Relaxed structures from a DFT study of Cl at the coincidence interface of Cu(001) with TiN(001)

They can include metastable forms and reference structures, such as a clean host or a free molecule. Learned potentials proposed many of the starting structures, and made any amorphous part.

A periodic cell (ClCu104N36Ti36), relaxed in r2SCAN with the first 31 atoms held:
177
Lattice="-7.5849 5.0566 0 -5.0566 -7.5849 0 3.7924 -2.5283 23.6599" pbc="T T T"
Ti -2.956 -7.203 19.231
Ti -5.434 -5.484 19.231
N -3.381 -5.057 19.236
Ti -1.305 -4.626 19.229
Ti -8.009 -3.838 19.235
Ti -3.754 -2.96 19.229
N -1.678 -2.529 19.236
Ti 0.374 -2.102 19.231
N 2.525 -1.682 19.234
Ti -2.104 -0.383 19.231
N -0.001 -0.001 19.191
Ti -4.635 1.309 19.235
N -2.529 1.681 19.234
N -0.866 -6.723 19.313
N 0.861 -4.191 19.315
N -5.921 -3.395 19.315
Ti -6.322 -1.265 19.269
N -4.193 -0.863 19.313
Cu -1.182 -6.408 21.412
Cu 1.172 -3.877 21.412
Cu -6.232 -3.709 21.412
Cu -3.877 -1.178 21.412
Cu -6.346 -6.317 21.674
Cu -3.788 -6.297 21.678
Cu -1.272 -1.289 21.678
Cu 1.286 -1.269 21.674
Cu -1.25 -8.886 21.751
Cu -3.756 -3.778 21.751
Cu -1.303 -3.808 21.751
Cu -3.809 1.3 21.751
Cu -6.322 -1.265 21.855
Cu -5.061 -6.318 1.53
Cu -10.111 -3.788 1.522
Cu -7.587 -3.778 1.523
Cu -5.045 -3.793 1.546
Cu -2.522 -3.784 1.542
Cu -7.579 -1.267 1.538
Cu -2.535 -1.263 1.55
Cu -10.097 -1.248 1.547
Cu -5.054 -1.243 1.54
Cu -7.588 1.281 1.548
Cu -5.047 1.269 1.525
Cu -2.522 1.278 1.523
Cu -7.57 3.807 1.53
Cu -3.787 -5.051 3.322
Cu -8.842 -5.039 3.304
Cu -6.322 -5.041 3.302
Cu -11.362 -2.513 3.313
Cu -8.85 -2.525 3.324
Cu -6.319 -2.52 3.315
Cu -3.79 -2.516 3.324
Cu -1.25 -2.508 3.327
Cu -8.837 0.007 3.329
Cu -6.314 0.016 3.319
Cu -3.777 0.027 3.321
Cu -1.257 0.013 3.313
Cu -6.305 2.543 3.303
Cu -5.06 -6.297 5.082
Cu -10.102 -3.799 5.109
Cu -7.584 -3.794 5.103
Cu -5.073 -3.79 5.086
Cu -2.519 -3.781 5.082
Cu -10.118 -1.262 5.116
Cu -7.575 -1.26 5.094
Cu -5.048 -1.242 5.077
Cu -2.503 -1.231 5.096
Cu 0.041 -1.241 5.089
Cu -7.551 1.294 5.092
Cu -5.041 1.308 5.093
Cu -2.515 1.314 5.101
Cu -3.783 -2.53 6.813
Cu -1.201 -2.465 6.845
Cu -8.833 0.041 6.827
Cu -3.774 0.058 6.816
Cu -3.789 -7.613 6.895
Cu -3.862 -5.048 6.868
Cu -8.847 -2.565 6.858
Cu -6.298 -2.533 6.865
Cu -6.291 0.033 6.862
Cu -1.212 0.092 6.853
Cu -8.828 -5.03 6.993
Cu -6.364 -5.028 6.968
Cu -6.259 2.549 6.963
Cu -2.482 -1.108 8.441
Cu -2.517 -6.347 8.477
Cu -2.538 -3.747 8.515
Cu -7.557 -1.199 8.522
Cu -4.974 -1.353 8.59
Cu -4.961 1.152 8.632
Cu -5.113 -6.299 8.714
Cu -7.601 -3.654 8.714
Cu 0.065 -1.223 8.728
Cu -7.651 1.356 8.665
Cu -5.078 -3.799 8.787
Cu -10.062 -3.996 9.132
Cu -2.578 1.528 9.202
Cu -3.509 -5.083 10.192
Cu -1.687 -2.382 10.244
Cu -8.893 -2.033 10.338
Cu -6.324 -2.406 10.405
Cu -3.611 -0.485 10.393
Cu -3.739 -7.393 10.515
Cu -1.184 -0.052 10.51
Cl -6.56 0.406 10.621
Cu -5.751 -5.233 10.954
Cu -1.373 -4.66 10.993
Cu -3.979 -2.867 10.984
Cu 0.583 -2.013 11.02
Cu -4.493 1.723 10.985
Cu -7.966 -4.08 11.076
Ti -5.061 -7.57 12.999
N -2.967 -7.171 12.985
N -5.495 -5.474 12.976
Ti -3.39 -5.102 12.957
N -1.246 -4.649 12.983
Ti -10.126 -4.141 13.025
N -8.03 -3.796 13.028
Ti -5.916 -3.33 13.012
N -3.805 -2.951 12.988
Ti -1.705 -2.484 12.972
N 0.428 -2.14 12.988
Ti -8.423 -1.701 13.013
N -6.331 -1.275 13.046
Ti -4.237 -0.858 13.026
N -2.103 -0.427 12.998
N -4.651 1.242 12.975
Ti -2.524 1.597 12.996
Ti -6.726 0.786 13.085
N -3.379 -5.061 15.017
N -1.691 -2.536 15.026
N -0.005 -0.003 15.028
N -2.532 1.676 15.034
N -5.066 3.366 15.044
Ti -2.949 -7.159 15.091
Ti -5.49 -5.473 15.068
Ti -1.279 -4.637 15.078
Ti -8.012 -3.807 15.079
N -5.904 -3.379 15.061
Ti -3.79 -2.963 15.073
Ti 0.409 -2.114 15.07
N -8.435 -1.69 15.061
Ti -6.331 -1.283 15.13
N -4.219 -0.852 15.061
Ti -2.113 -0.436 15.093
N -6.745 0.833 15.09
Ti -4.63 1.268 15.082
N -2.952 -7.167 17.198
Ti -0.843 -6.743 17.189
N -5.477 -5.478 17.187
Ti -3.371 -5.067 17.158
N -1.269 -4.638 17.196
Ti 0.843 -4.227 17.174
N -8.006 -3.795 17.201
Ti -5.902 -3.369 17.191
N -3.796 -2.955 17.193
Ti -1.694 -2.527 17.158
N 0.415 -2.11 17.191
Ti 2.522 -1.684 17.156
N -6.323 -1.27 17.244
Ti -4.219 -0.85 17.188
N -2.111 -0.423 17.198
Ti -0.003 -0.001 17.155
N -4.639 1.261 17.203
Ti -2.528 1.675 17.159
Cu -5.056 -7.581 23.412
Cu -2.511 -7.556 23.387
Cu 0.005 -7.605 23.426
Cu -2.503 -5.083 23.428
Cu -0.023 -5.055 23.425
Cu -7.549 -5.029 23.423
Cu -5.08 -5.037 23.387
Cu -5.028 -2.521 23.423
Cu -2.55 -2.494 23.428
Cu 0.024 -2.54 23.389
Cu 2.494 -2.548 23.425
Cu -5.059 0.028 23.425
Cu -2.544 -0.022 23.387

A periodic cell (ClCu105N36Ti36), relaxed in r2SCAN with the first 31 atoms held:
178
Lattice="-7.5849 5.0566 0 -5.0566 -7.5849 0 3.7924 -2.5283 23.6599" pbc="T T T"
Ti -2.956 -7.203 19.231
Ti -5.434 -5.484 19.231
N -3.381 -5.057 19.236
Ti -1.305 -4.626 19.229
Ti -8.009 -3.838 19.235
Ti -3.754 -2.96 19.229
N -1.678 -2.529 19.236
Ti 0.374 -2.102 19.231
N 2.525 -1.682 19.234
Ti -2.104 -0.383 19.231
N -0.001 -0.001 19.191
Ti -4.635 1.309 19.235
N -2.529 1.681 19.234
N -0.866 -6.723 19.313
N 0.861 -4.191 19.315
N -5.921 -3.395 19.315
Ti -6.322 -1.265 19.269
N -4.193 -0.863 19.313
Cu -1.182 -6.408 21.412
Cu 1.172 -3.877 21.412
Cu -6.232 -3.709 21.412
Cu -3.877 -1.178 21.412
Cu -6.346 -6.317 21.674
Cu -3.788 -6.297 21.678
Cu -1.272 -1.289 21.678
Cu 1.286 -1.269 21.674
Cu -1.25 -8.886 21.751
Cu -3.756 -3.778 21.751
Cu -1.303 -3.808 21.751
Cu -3.809 1.3 21.751
Cu -6.322 -1.265 21.855
Cu -5.069 -6.328 1.503
Cu -10.119 -3.796 1.498
Cu -7.588 -3.785 1.503
Cu -5.053 -3.804 1.529
Cu -2.53 -3.793 1.522
Cu -10.098 -1.259 1.523
Cu -7.58 -1.279 1.519
Cu -5.064 -1.252 1.52
Cu -2.546 -1.271 1.523
Cu -7.591 1.274 1.529
Cu -5.056 1.256 1.503
Cu -2.525 1.266 1.497
Cu -7.576 3.798 1.502
Cu -3.794 2.527 3.249
Cu -6.326 -5.067 3.272
Cu -3.794 -5.079 3.28
Cu -11.38 -2.527 3.28
Cu -8.857 -2.537 3.286
Cu -6.322 -2.53 3.303
Cu -3.804 -2.527 3.291
Cu -1.265 -2.508 3.281
Cu -8.838 -0.004 3.29
Cu -6.321 0 3.303
Cu -3.787 0.007 3.286
Cu -1.263 -0.003 3.28
Cu -6.318 2.536 3.272
Cu -7.617 -3.841 5.027
Cu -5.054 -3.844 5.033
Cu -2.529 -3.793 5.012
Cu -7.589 1.313 5.033
Cu -5.026 1.311 5.027
Cu -5.071 -6.337 5.073
Cu -10.119 -3.803 5.052
Cu -10.123 -1.281 5.058
Cu -7.603 -1.274 5.069
Cu -5.039 -1.256 5.069
Cu 0.013 -1.25 5.072
Cu -2.52 -1.249 5.059
Cu -2.524 1.273 5.052
Cu -6.329 -2.646 6.707
Cu -6.314 0.115 6.707
Cu -3.792 -5.072 6.829
Cu -8.863 -2.615 6.828
Cu -3.753 -2.576 6.775
Cu -1.264 -2.515 6.83
Cu -8.889 0.046 6.775
Cu -3.779 0.084 6.83
Cu -3.769 -7.602 6.861
Cu -6.382 -5.084 6.881
Cu -1.289 0.015 6.861
Cu -3.793 2.527 6.944
Cu -6.26 2.553 6.882
Cu -5.14 -1.329 8.264
Cu -7.503 -1.201 8.263
Cu -2.448 -6.395 8.55
Cu -5.099 -6.275 8.525
Cu 0.044 -1.312 8.528
Cu -2.607 -1.192 8.549
Cu -4.972 -3.799 8.64
Cu -2.529 -3.793 8.637
Cu -7.67 1.268 8.642
Cu -7.498 -3.735 8.692
Cu -5.145 1.204 8.692
Cu -9.967 -3.874 8.971
Cu -2.678 1.345 8.971
Cu -3.622 -5.235 10.232
Cu -1.435 -2.353 10.233
Cu -6.086 -2.485 10.336
Cu -8.354 -1.742 10.265
Cu -4.286 -0.792 10.265
Cu -6.555 -0.049 10.338
Cu -6.099 -4.964 10.534
Cu -6.541 2.433 10.538
Cl -5.057 -7.576 10.597
Cu -1.349 -4.592 11.009
Cu -8.256 -3.976 11.046
Cu -3.706 -2.997 11.011
Cu -4.384 1.443 11.046
Cu -2.779 -7.49 11.058
Cu -2.277 -0.099 11.058
N -2.977 -7.177 13.024
N -5.483 -5.489 12.978
Ti -3.4 -5.068 13.009
N -1.264 -4.638 13
N -8.01 -3.799 13.031
Ti -5.9 -3.372 12.982
N -3.794 -2.951 13.001
Ti -1.656 -2.52 13.007
N 0.425 -2.098 12.975
Ti -8.352 -1.678 12.983
N -6.321 -1.266 13.033
Ti -4.29 -0.852 12.983
N -2.081 -0.411 13.024
Ti -6.743 0.842 12.981
N -4.631 1.266 13.03
Ti -7.545 -5.86 13.061
Ti -0.002 -0.002 13.1
Ti -5.098 3.328 13.06
N -3.369 -5.056 15.039
N -1.689 -2.532 15.038
Ti -2.922 -7.161 15.094
N -7.583 -5.896 15.065
Ti -5.469 -5.461 15.102
Ti -1.268 -4.646 15.078
Ti -8.008 -3.78 15.094
N -5.898 -3.369 15.055
Ti -3.791 -2.941 15.078
Ti 0.412 -2.126 15.101
N -8.422 -1.685 15.053
Ti -6.322 -1.265 15.119
N -4.221 -0.847 15.053
Ti -2.136 -0.429 15.094
N -0.001 -0.001 15.074
N -6.746 0.837 15.055
Ti -4.638 1.25 15.095
N -5.061 3.365 15.065
N -2.944 -7.165 17.198
Ti -0.831 -6.74 17.195
Ti -7.579 -5.897 17.162
N -5.476 -5.473 17.206
Ti -3.373 -5.058 17.16
N -1.265 -4.637 17.195
Ti 0.84 -4.221 17.194
N -8.004 -3.789 17.207
Ti -5.899 -3.366 17.194
N -3.794 -2.949 17.196
Ti -1.687 -2.528 17.16
N 0.416 -2.113 17.205
Ti 2.52 -1.691 17.163
N -6.322 -1.265 17.239
Ti -4.229 -0.847 17.196
N -2.115 -0.422 17.198
Ti -0.001 -0.003 17.152
N -4.64 1.259 17.207
Cu -2.513 -7.559 23.373
Cu 0.003 -7.61 23.413
Cu -2.505 -5.088 23.418
Cu -0.03 -5.061 23.415
Cu -7.549 -5.032 23.409
Cu -5.08 -5.041 23.375
Cu 2.489 -2.555 23.409
Cu -5.029 -2.525 23.415
Cu -2.554 -2.499 23.419
Cu 0.02 -2.545 23.375
Cu -5.063 0.024 23.413
Cu -2.547 -0.028 23.374
Cu -0.002 -0.001 23.401

A periodic cell (ClCu104N36Ti36), relaxed in r2SCAN with the first 31 atoms held:
177
Lattice="-7.5849 5.0566 0 -5.0566 -7.5849 0 3.7924 -2.5283 23.6599" pbc="T T T"
Ti -2.956 -7.203 19.231
Ti -5.434 -5.484 19.231
N -3.381 -5.057 19.236
Ti -1.305 -4.626 19.229
Ti -8.009 -3.838 19.235
Ti -3.754 -2.96 19.229
N -1.678 -2.529 19.236
Ti 0.374 -2.102 19.231
N 2.525 -1.682 19.234
Ti -2.104 -0.383 19.231
N -0.001 -0.001 19.191
Ti -4.635 1.309 19.235
N -2.529 1.681 19.234
N -0.866 -6.723 19.313
N 0.861 -4.191 19.315
N -5.921 -3.395 19.315
Ti -6.322 -1.265 19.269
N -4.193 -0.863 19.313
Cu -1.182 -6.408 21.412
Cu 1.172 -3.877 21.412
Cu -6.232 -3.709 21.412
Cu -3.877 -1.178 21.412
Cu -6.346 -6.317 21.674
Cu -3.788 -6.297 21.678
Cu -1.272 -1.289 21.678
Cu 1.286 -1.269 21.674
Cu -1.25 -8.886 21.751
Cu -3.756 -3.778 21.751
Cu -1.303 -3.808 21.751
Cu -3.809 1.3 21.751
Cu -6.322 -1.265 21.855
Cu -5.096 -6.311 1.518
Cu -10.145 -3.781 1.509
Cu -7.622 -3.769 1.51
Cu -5.078 -3.787 1.538
Cu -2.557 -3.776 1.53
Cu -7.612 -1.259 1.528
Cu -2.573 -1.254 1.537
Cu -10.131 -1.242 1.534
Cu -5.088 -1.234 1.528
Cu -7.623 1.291 1.535
Cu -5.081 1.277 1.509
Cu -2.555 1.284 1.511
Cu -7.604 3.814 1.515
Cu -6.371 -5.032 3.279
Cu -3.833 -5.046 3.305
Cu -11.415 -2.506 3.298
Cu -8.904 -2.515 3.304
Cu -6.364 -2.504 3.299
Cu -3.842 -2.501 3.311
Cu -1.309 -2.494 3.303
Cu -8.891 0.019 3.309
Cu -6.358 0.034 3.298
Cu -3.831 0.038 3.308
Cu -1.309 0.017 3.292
Cu -6.355 2.56 3.284
Cu -3.84 2.555 3.282
Cu -7.629 1.321 5.049
Cu -5.131 -6.292 5.053
Cu -10.175 -3.781 5.105
Cu -7.653 -3.786 5.054
Cu -5.134 -3.782 5.057
Cu -2.585 -3.767 5.063
Cu -10.181 -1.259 5.098
Cu -7.636 -1.231 5.054
Cu -5.113 -1.216 5.074
Cu -2.574 -1.22 5.085
Cu -0.04 -1.234 5.068
Cu -5.109 1.339 5.073
Cu -2.573 1.323 5.065
Cu -3.926 -5.044 6.823
Cu -8.883 -2.546 6.814
Cu -6.403 -2.527 6.795
Cu -3.878 -2.527 6.8
Cu -1.288 -2.476 6.832
Cu -8.893 0.055 6.795
Cu -6.405 0.109 6.811
Cu -3.851 0.112 6.793
Cu -1.322 0.103 6.846
Cu -3.907 -7.612 6.868
Cu -6.423 -5.004 6.929
Cu -6.368 2.582 6.948
Cu -8.895 -5.006 6.952
Cu -2.572 -6.381 8.393
Cu -5.199 -1.267 8.409
Cu -2.654 -1.124 8.425
Cu -2.615 -3.794 8.468
Cu -7.645 -1.123 8.547
Cu -5.153 -6.253 8.643
Cu -5.06 1.217 8.621
Cu -7.592 -3.64 8.667
Cu -0.225 -1.195 8.71
Cu -5.076 -3.783 8.828
Cu -7.693 1.38 8.75
Cu -2.59 1.43 8.997
Cu -3.304 -5.238 10.241
Cu -1.886 -2.432 10.22
Cu -4.006 -0.904 10.334
Cu -6.323 0.123 10.343
Cu -4.224 -7.444 10.447
Cu -6.296 -2.303 10.395
Cu -8.868 -1.929 10.367
Cl -10.147 -4.006 10.465
Cu -1.704 -0.076 10.808
Cu -5.602 -5.38 10.981
Cu -1.083 -4.616 11.002
Cu -7.711 -4.158 11.038
Cu 0.344 -2.47 10.973
Cu -4.181 1.308 11.019
Cu -4.05 -3.161 11.075
Ti -5.027 -7.599 13.025
N -2.924 -7.196 13.02
N -5.462 -5.496 13.02
Ti -3.334 -5.141 12.963
N -1.235 -4.662 13.002
N -7.995 -3.814 13.014
Ti -5.898 -3.351 13.04
N -3.777 -2.968 13.017
Ti -1.691 -2.511 12.967
N 0.467 -2.124 12.981
Ti -8.359 -1.695 13.022
N -6.305 -1.283 13.035
Ti -4.241 -0.866 12.97
N -2.058 -0.428 12.964
Ti -6.699 0.785 13.031
N -4.605 1.267 12.991
Ti -10.09 -4.188 13.071
Ti -2.467 1.629 13.059
N -3.35 -5.071 15.029
N -1.673 -2.541 15.019
N -4.198 -0.856 15.048
N 0.016 -0.016 15.041
Ti -2.924 -7.169 15.102
Ti -5.447 -5.483 15.091
Ti -1.256 -4.643 15.08
Ti -7.984 -3.808 15.102
N -5.882 -3.382 15.072
Ti -3.773 -2.963 15.078
Ti 0.427 -2.132 15.082
N -8.407 -1.697 15.067
Ti -6.298 -1.271 15.13
Ti -2.103 -0.445 15.085
N -6.725 0.83 15.065
Ti -4.615 1.244 15.088
N -2.509 1.671 15.064
N -5.04 3.357 15.064
N -2.94 -7.169 17.206
Ti -0.83 -6.744 17.191
N -5.467 -5.481 17.197
Ti -3.359 -5.07 17.167
N -1.256 -4.639 17.197
Ti 0.85 -4.224 17.183
N -7.995 -3.797 17.211
Ti -5.892 -3.367 17.188
N -3.785 -2.956 17.196
Ti -1.684 -2.528 17.158
N 0.421 -2.117 17.194
Ti 2.529 -1.687 17.151
N -6.313 -1.268 17.243
Ti -4.213 -0.85 17.194
N -2.103 -0.427 17.193
Ti 0.006 -0.01 17.159
N -4.63 1.254 17.206
Ti -2.517 1.672 17.159
Cu -2.527 -7.553 23.38
Cu -0.014 -7.6 23.419
Cu -2.521 -5.079 23.426
Cu -0.042 -5.055 23.419
Cu -7.564 -5.025 23.417
Cu -5.095 -5.032 23.378
Cu -5.046 -2.519 23.419
Cu -2.569 -2.488 23.42
Cu 0.008 -2.536 23.383
Cu 2.477 -2.546 23.415
Cu -5.079 0.036 23.418
Cu -2.561 -0.019 23.38
Cu -0.015 0.008 23.404

A periodic cell (ClCu104N36Ti36), relaxed in r2SCAN with the first 31 atoms held:
177
Lattice="-7.5849 5.0566 0 -5.0566 -7.5849 0 3.7924 -2.5283 23.6599" pbc="T T T"
Ti -2.956 -7.203 19.231
Ti -5.434 -5.484 19.231
N -3.381 -5.057 19.236
Ti -1.305 -4.626 19.229
Ti -8.009 -3.838 19.235
Ti -3.754 -2.96 19.229
N -1.678 -2.529 19.236
Ti 0.374 -2.102 19.231
N 2.525 -1.682 19.234
Ti -2.104 -0.383 19.231
N -0.001 -0.001 19.191
Ti -4.635 1.309 19.235
N -2.529 1.681 19.234
N -0.866 -6.723 19.313
N 0.861 -4.191 19.315
N -5.921 -3.395 19.315
Ti -6.322 -1.265 19.269
N -4.193 -0.863 19.313
Cu -1.182 -6.408 21.412
Cu 1.172 -3.877 21.412
Cu -6.232 -3.709 21.412
Cu -3.877 -1.178 21.412
Cu -6.346 -6.317 21.674
Cu -3.788 -6.297 21.678
Cu -1.272 -1.289 21.678
Cu 1.286 -1.269 21.674
Cu -1.25 -8.886 21.751
Cu -3.756 -3.778 21.751
Cu -1.303 -3.808 21.751
Cu -3.809 1.3 21.751
Cu -6.322 -1.265 21.855
Cu -5.056 -6.325 1.524
Cu -10.106 -3.795 1.523
Cu -7.58 -3.787 1.519
Cu -5.036 -3.802 1.54
Cu -2.519 -3.792 1.535
Cu -10.091 -1.254 1.541
Cu -7.574 -1.276 1.53
Cu -5.048 -1.256 1.535
Cu -2.529 -1.273 1.544
Cu -7.586 1.274 1.541
Cu -5.039 1.261 1.52
Cu -2.514 1.267 1.523
Cu -7.566 3.797 1.525
Cu -8.829 -5.054 3.299
Cu -6.305 -5.055 3.296
Cu -3.777 -5.06 3.32
Cu -11.358 -2.518 3.304
Cu -8.839 -2.533 3.313
Cu -6.305 -2.536 3.31
Cu -3.778 -2.531 3.324
Cu -1.25 -2.524 3.322
Cu -8.835 0.001 3.322
Cu -6.307 0.003 3.299
Cu -3.769 0.007 3.314
Cu -1.249 -0.003 3.307
Cu -6.303 2.528 3.293
Cu -5.049 -6.314 5.081
Cu -10.1 -3.8 5.08
Cu -7.545 -3.797 5.085
Cu -5.051 -3.809 5.097
Cu -2.513 -3.793 5.103
Cu -10.103 -1.265 5.109
Cu -7.568 -1.268 5.073
Cu -5.049 -1.269 5.072
Cu -2.488 -1.257 5.101
Cu 0.035 -1.256 5.075
Cu -7.553 1.267 5.084
Cu -5.037 1.276 5.07
Cu -2.488 1.284 5.092
Cu -8.762 -4.988 6.833
Cu -8.811 -2.54 6.831
Cu -3.792 -2.532 6.841
Cu -6.312 -0.024 6.842
Cu -3.761 -0.016 6.791
Cu -3.783 -7.642 6.871
Cu -3.834 -5.091 6.876
Cu -6.286 -2.55 6.893
Cu -1.181 -2.496 6.871
Cu -8.812 0.026 6.862
Cu -1.199 0.072 6.882
Cu -6.327 2.533 6.884
Cu -6.318 -5.058 6.999
Cu -2.505 -6.451 8.492
Cu -2.555 -3.769 8.485
Cu -2.451 -1.14 8.48
Cl -4.786 1.47 8.547
Cu -7.525 -1.164 8.598
Cu -7.614 -3.649 8.696
Cu -4.973 -1.444 8.691
Cu -5.011 -6.373 8.774
Cu -5.055 -3.907 8.832
Cu 0.115 -1.258 8.761
Cu -7.678 1.304 8.833
Cu -2.39 1.553 9.391
Cu -10.033 -3.917 9.468
Cu -3.296 -5.101 10.252
Cu -1.712 -2.457 10.264
Cu -6.343 -2.498 10.431
Cu -8.824 -1.958 10.396
Cu -6.262 -0.085 10.437
Cu -3.584 -0.548 10.475
Cu -1.136 -0.148 10.553
Cu -3.718 -7.396 10.738
Cu -5.621 -5.256 10.993
Cu -1.014 -4.631 11.013
Cu -4.008 -2.929 10.992
Cu 0.6 -2.29 10.999
Cu -8.002 -4.143 11.077
Cu -4.62 1.6 11.106
Ti -3.37 -5.101 12.949
N -2.981 -7.176 12.952
N -5.503 -5.472 12.997
N -1.261 -4.644 12.99
Ti -10.133 -4.142 13.005
N -8.021 -3.792 13.028
Ti -5.919 -3.344 13.03
N -3.812 -2.943 12.987
Ti -1.708 -2.488 12.964
N 0.417 -2.116 13.009
Ti -8.377 -1.68 12.988
N -6.329 -1.264 13.034
Ti -4.282 -0.843 12.999
N -2.111 -0.42 12.995
Ti -0.029 -0.008 13.016
Ti -6.727 0.819 13.024
N -4.638 1.258 13.045
Ti -2.528 1.603 13.009
N -3.377 -5.06 15.013
N -1.697 -2.532 15.024
N -0.009 -0.003 15.038
N -2.535 1.681 15.044
N -5.067 3.374 15.042
Ti -2.948 -7.155 15.081
Ti -5.485 -5.472 15.073
Ti -1.276 -4.633 15.07
Ti -8.017 -3.799 15.078
N -5.907 -3.373 15.067
Ti -3.792 -2.958 15.071
Ti 0.409 -2.118 15.074
N -8.434 -1.685 15.054
Ti -6.329 -1.265 15.128
N -4.224 -0.848 15.065
Ti -2.128 -0.435 15.095
N -6.749 0.842 15.069
Ti -4.64 1.273 15.083
Ti -2.537 -9.261 17.162
N -2.951 -7.165 17.191
Ti -0.842 -6.739 17.191
N -5.477 -5.477 17.187
Ti -3.369 -5.068 17.16
N -1.268 -4.635 17.19
Ti 0.836 -4.223 17.19
N -8.008 -3.792 17.2
Ti -5.902 -3.366 17.189
N -3.798 -2.954 17.192
Ti -1.698 -2.523 17.162
N 0.413 -2.11 17.19
N -6.325 -1.266 17.241
Ti -4.225 -0.847 17.193
N -2.114 -0.423 17.199
Ti -0.004 0 17.158
N -4.642 1.263 17.205
Ti -2.527 1.675 17.163
Cu -5.052 -7.584 23.411
Cu -2.509 -7.56 23.385
Cu 0.008 -7.611 23.421
Cu -2.5 -5.089 23.425
Cu -0.02 -5.058 23.42
Cu -7.547 -5.033 23.422
Cu -5.077 -5.043 23.386
Cu 2.496 -2.552 23.422
Cu -5.026 -2.525 23.419
Cu -2.546 -2.499 23.428
Cu 0.027 -2.544 23.388
Cu -5.056 0.024 23.421
Cu -2.54 -0.026 23.385
